Relaxed structures: Fm-3m ScSb(100) on P63mc AlN(10-10)

6 cells of ScSb(100) on 7 of AlN(10-10), with [001] along [1-21-3]; the film is strained by +4.7% and −0.3% in the plane and −0.6% along its normal. The learned potential PET-MAD placed the film on the substrate, for up to three pairs of terminations. DFT then relaxed up to 6 Å on each side of the interface, with the rest of the substrate held and the rest of the film rigid, and the same atoms of each slab alone.

The interface (98 Al, 98 N, 24 Sb and 24 Sc atoms), relaxed in r2SCAN+rVV10:
244
Lattice="3.1016 4.9718 0 -15.5079 9.9436 0 0 0 43.2" pbc="T T F"
N -3.103 3.088 7.495
N -0.002 3.088 7.495
N -12.408 8.06 7.495
N -9.306 8.06 7.495
N -6.205 8.06 7.495
N -3.103 8.06 7.495
N -12.408 13.031 7.495
Al -6.206 4.838 7.691
Al -3.104 4.838 7.691
Al -0.003 4.838 7.691
Al -12.409 9.81 7.691
Al -9.308 9.81 7.691
Al -6.206 9.81 7.691
Al -12.409 14.782 7.691
Al -1.552 2.504 8.261
Al 1.55 2.504 8.261
N -7.756 5.576 8.324
N -4.655 5.576 8.324
N -1.553 5.576 8.324
N 1.548 5.576 8.324
Al -10.856 7.476 8.261
Al -7.755 7.476 8.261
Al -4.653 7.476 8.261
Al -1.552 7.476 8.261
N -13.96 10.548 8.324
N -10.858 10.548 8.324
N -7.756 10.548 8.324
Al -10.856 12.448 8.261
N -4.654 3.065 10.134
N -1.552 3.065 10.134
N 1.55 3.065 10.134
N -10.857 8.037 10.134
N -7.755 8.037 10.134
N -4.653 8.036 10.134
N -10.857 13.008 10.134
Al -4.654 4.949 10.17
Al -1.552 4.949 10.17
Al 1.55 4.949 10.17
Al -13.958 9.921 10.17
Al -10.857 9.921 10.17
Al -7.755 9.921 10.17
Al -4.654 9.921 10.17
N -0.002 0.586 11.02
Al -3.103 2.49 11.016
Al -0.001 2.49 11.016
N -6.205 5.558 11.02
N -3.103 5.558 11.02
N -0.002 5.558 11.02
Al -9.306 7.461 11.016
Al -6.204 7.461 11.016
Al -3.103 7.461 11.016
N -12.408 10.53 11.02
N -9.306 10.53 11.02
N -6.205 10.53 11.02
Al -12.407 12.433 11.016
Al -9.306 12.433 11.016
N -3.102 3.066 12.815
N 0 3.066 12.815
Al -6.203 4.963 12.815
Al -3.102 4.963 12.815
Al 0 4.963 12.815
N -12.406 8.038 12.815
N -9.305 8.038 12.815
N -6.203 8.038 12.815
N -3.102 8.038 12.815
Al -12.406 9.935 12.815
Al -9.305 9.935 12.815
Al -6.203 9.935 12.815
N -12.406 13.01 12.815
Al -12.406 14.907 12.815
Al -1.551 2.478 13.71
N -7.754 5.552 13.71
N -4.652 5.552 13.71
N -1.551 5.552 13.71
N 1.551 5.552 13.71
Al -10.855 7.449 13.71
Al -7.754 7.449 13.71
Al -4.652 7.449 13.71
Al -1.551 7.449 13.71
N -13.957 10.524 13.71
N -10.855 10.524 13.71
N -7.754 10.524 13.71
Al -13.957 12.421 13.71
Al -10.855 12.421 13.71
N -4.652 3.066 15.501
N -1.551 3.066 15.501
N 1.551 3.066 15.501
Al -4.652 4.963 15.501
Al -1.551 4.963 15.501
Al 1.551 4.963 15.501
N -10.855 8.038 15.501
N -7.754 8.038 15.501
N -4.652 8.038 15.501
Al -13.957 9.935 15.501
Al -10.855 9.935 15.501
Al -7.754 9.935 15.501
Al -4.652 9.935 15.501
N -10.855 13.01 15.501
N 0 0.58 16.396
Al -3.102 2.478 16.396
Al 0 2.478 16.396
N -6.203 5.552 16.396
N -3.102 5.552 16.396
N 0 5.552 16.396
Al -9.305 7.449 16.396
Al -6.203 7.449 16.396
Al -3.102 7.449 16.396
N -12.406 10.524 16.396
N -9.305 10.524 16.396
N -6.203 10.524 16.396
Al -12.406 12.421 16.396
Al -9.305 12.421 16.396
N -3.102 3.066 18.187
N 0 3.066 18.187
Al -6.203 4.963 18.187
Al -3.102 4.963 18.187
Al 0 4.963 18.187
N -12.406 8.038 18.187
N -9.305 8.038 18.187
N -6.203 8.038 18.187
N -3.102 8.038 18.187
Al -12.406 9.935 18.187
Al -9.305 9.935 18.187
Al -6.203 9.935 18.187
N -12.406 13.01 18.187
Al -12.406 14.907 18.187
Al -1.551 2.478 19.082
N -7.754 5.552 19.082
N -4.652 5.552 19.082
N -1.551 5.552 19.082
N 1.551 5.552 19.082
Al -10.855 7.449 19.082
Al -7.754 7.449 19.082
Al -4.652 7.449 19.082
Al -1.551 7.449 19.082
N -13.957 10.524 19.082
N -10.855 10.524 19.082
N -7.754 10.524 19.082
Al -13.957 12.421 19.082
Al -10.855 12.421 19.082
N -4.659 3.076 20.858
N -1.539 3.088 20.864
N 1.564 3.067 20.892
Al -4.641 4.968 20.853
Al -1.541 4.982 20.894
Al 1.54 4.974 20.893
N -10.864 8.02 20.875
N -7.757 8.036 20.861
N -4.652 8.041 20.866
Al -13.967 9.944 20.9
Al -10.846 9.923 20.881
Al -7.751 9.93 20.887
Al -4.661 9.933 20.854
N -10.857 13.005 20.902
Al -3.099 2.505 21.724
N -6.201 5.563 21.693
Al -9.304 7.425 21.735
Al -3.103 7.44 21.737
Al -6.207 7.458 21.744
N -0.033 0.593 21.785
Al 0.005 2.494 21.766
N -3.109 5.563 21.773
N -0.004 5.595 21.808
N -12.383 10.508 21.765
N -9.294 10.491 21.808
N -6.191 10.505 21.783
Al -12.402 12.41 21.815
Al -9.305 12.385 21.781
Al -6.203 4.952 23.434
N -3.125 3.147 23.486
N 0.019 3.222 23.535
N -9.3 7.98 23.515
N -3.111 8.031 23.533
N -6.207 8.054 23.535
Al -0.007 0.054 23.643
Al -3.166 5.033 23.602
Al -12.447 9.873 23.561
Al -9.285 9.867 23.623
Al -6.124 9.931 23.611
N -9.301 12.917 23.612
Al 0.022 5.11 23.673
N -12.379 13.048 23.679
Al -1.558 2.656 24.33
N -13.944 10.616 24.25
Al 1.514 2.456 24.383
N -7.624 5.548 24.443
N -4.763 5.55 24.436
Al -10.805 7.335 24.439
Al -7.752 7.398 24.394
Al -4.674 7.419 24.404
Al -1.538 7.505 24.392
N -1.621 5.626 24.524
N 1.579 5.796 24.549
N -10.887 10.353 24.491
N -7.697 10.438 24.529
Al -10.84 12.246 24.479
Sc -6.159 5.356 26.206
Sc -1.903 5.506 26.645
Sc -11.146 9.721 26.555
Sc -7.348 10.087 26.627
Sc -1.365 1.121 26.75
Sb -3.716 3.194 26.847
Sb -8.972 7.683 26.835
Sb 0.306 3.636 26.901
Sb -4.95 8.072 26.927
Sb -14.015 10.342 27.052
Sb -9.656 12.116 27.052
Sc -12.453 12.841 27.359
Sb -6.308 5.309 29.683
Sb -2.225 5.997 29.741
Sb -1.253 1.83 29.822
Sc -3.807 3.536 29.801
Sc -8.817 7.109 29.806
Sc -4.757 7.778 29.793
Sb -11.338 8.812 29.823
Sb -7.272 9.607 29.777
Sc 0.293 4.331 29.859
Sc -14.034 10.315 29.946
Sc -9.786 11.263 29.881
Sb -12.493 12.801 30.05
Sb -3.715 3.667 32.726
Sb 0.42 4.495 32.726
Sb -8.884 6.981 32.726
Sb -4.749 7.81 32.726
Sb -14.054 10.296 32.726
Sb -9.918 11.124 32.726
Sc -1.127 2.009 32.81
Sc -6.297 5.323 32.81
Sc -2.161 6.152 32.81
Sc -11.466 8.638 32.81
Sc -7.331 9.466 32.81
Sc -12.5 12.781 32.81
Sc -3.714 3.671 35.536
Sc 0.421 4.5 35.536
Sc -8.884 6.986 35.536
Sc -4.748 7.814 35.536
Sc -14.053 10.3 35.536
Sc -9.918 11.129 35.536
Sb -1.127 2.01 35.81
Sb -6.296 5.325 35.81
Sb -2.161 6.154 35.81
Sb -11.465 8.639 35.81
Sb -7.33 9.468 35.81
Sb -12.499 12.783 35.81

The strained slab of Fm-3m ScSb(100) alone (24 Sb and 24 Sc atoms), relaxed in r2SCAN+rVV10:
48
Lattice="3.1016 4.9718 0 -15.5079 9.9436 0 0 0 22.4" pbc="T T F"
Sb -3.65 3.683 6.715
Sb 0.486 4.512 6.715
Sb -8.819 6.998 6.715
Sb -4.684 7.827 6.715
Sb -13.988 10.312 6.715
Sb -9.853 11.141 6.715
Sc -1.066 2.027 6.973
Sc -6.235 5.341 6.973
Sc -2.1 6.17 6.973
Sc -11.405 8.656 6.973
Sc -7.269 9.485 6.973
Sc -12.438 12.799 6.973
Sc -3.651 3.681 9.688
Sc 0.484 4.51 9.688
Sc -8.82 6.996 9.688
Sc -4.685 7.824 9.688
Sc -13.99 10.31 9.688
Sc -9.854 11.139 9.688
Sb -1.067 2.024 9.799
Sb -6.236 5.339 9.799
Sb -2.101 6.167 9.799
Sb -11.405 8.653 9.799
Sb -7.27 9.482 9.799
Sb -12.439 12.796 9.799
Sb -3.654 3.678 12.623
Sb 0.481 4.507 12.623
Sb -8.823 6.993 12.623
Sb -4.688 7.821 12.623
Sb -13.992 10.307 12.623
Sb -9.857 11.136 12.623
Sc -1.066 2.02 12.707
Sc -6.236 5.335 12.707
Sc -2.1 6.163 12.707
Sc -11.405 8.649 12.707
Sc -7.269 9.478 12.707
Sc -12.439 12.792 12.707
Sc -3.653 3.683 15.433
Sc 0.482 4.511 15.433
Sc -8.822 6.997 15.433
Sc -4.687 7.826 15.433
Sc -13.992 10.312 15.433
Sc -9.856 11.14 15.433
Sb -1.066 2.022 15.707
Sb -6.235 5.336 15.707
Sb -2.099 6.165 15.707
Sb -11.404 8.651 15.707
Sb -7.269 9.479 15.707
Sb -12.438 12.794 15.707
